Computed properties of Cd2In2BiSbSe2 (Pm)

This crystal was modelled from CdInSbSe (R3m; itself a constructed crystal) by making a 1 + 1 superlattice of Sb and Bi (10-10) planes (on the ordered crystal's own axes).

How was it computed?
VASP relaxed the cell in r2SCAN, with PBE PAW potentials (Se, Cd, In_d, Sb, Bi_d), a 450 eV cutoff, Gaussian smearing of 0.1 eV. That geometry also served for MVS (VASP). A copy was also relaxed with PBEsol (GPAW) and the machine-learned potential PET-OMat-S.

Computing times, on virtual CPUs of a shared Intel Xeon server
Method | k-points | One run
r2SCAN (VASP) | 5×3×3 | not given
r2SCAN (GPAW) | 5×3×3 | 5.1 min on 2 CPUs
PBEsol (GPAW) | 5×3×3 | 2.1 min on 2 CPUs
MVS (VASP) | 5×3×3 | not given
MS2 (GPAW) | 5×3×3 | 4.9 min on 2 CPUs
HSE12s (VASP) | 3×2×2 | not given
HSE06 (VASP) | 8×4×4 | not given
PET-OMat-S | n/a | under 1 s on 1 CPU
One run is the wall time to compute the 8-atom cell from scratch, at fixed geometry with those k-points, plus any analysis of its bands, orbitals and charges, which differs between methods. HSE06 (VASP) takes its exact exchange from every second k-point along each axis.

Spin-orbit coupling is left out of the properties listed below, though the crystal holds Bi and Sb. MVS is the meta-GGA “made very simple”, a forerunner of SCAN. A review of the runs doubts the band gap from HSE06 (VASP), as the step to a band edge, which was taken from another method's bands, may not hold here.

Where are the atoms?
The crystal is monoclinic (Pm). Its primitive cell in POSCAR format:
Cd2In2BiSbSe2
1.0
4.5559 0 0
0 7.3556 2.6171
0 -0.0087 7.8756
Se Cd In Bi Sb
2 2 2 1 1
Direct
0 0.8677 0.3789
0.5 0.8687 0.8755
0 0.9731 0.0102
0.5 0.9899 0.5019
0 0.5053 0.4963
0.5 0.5075 0.9999
0 0.3634 0.879
0.5 0.3728 0.3755

What does the calculation predict?
Property | Method and value
Band gap (eV) | r2SCAN gives 0.00, PBEsol gives 0.00, MVS gives 0.49
Formation energy (eV/atom) | r2SCAN gives −0.408, PBEsol gives −0.244, PET-OMat-S gives −0.297
Volume per atom (Å³) | r2SCAN gives 33.00, PBEsol gives 32.02, PET-OMat-S gives 34.36
Bulk modulus (GPa) | PET-OMat-S gives 36
Harmonic-mean electron mass (m_e) | MVS gives 0.090
Harmonic-mean hole mass (m_e) | MVS gives 0.15

It has no band gap in r2SCAN.

What is known of its stability?
At 0 K, PET-OMat-S finds no imaginary vibration in a supercell of 64 atoms.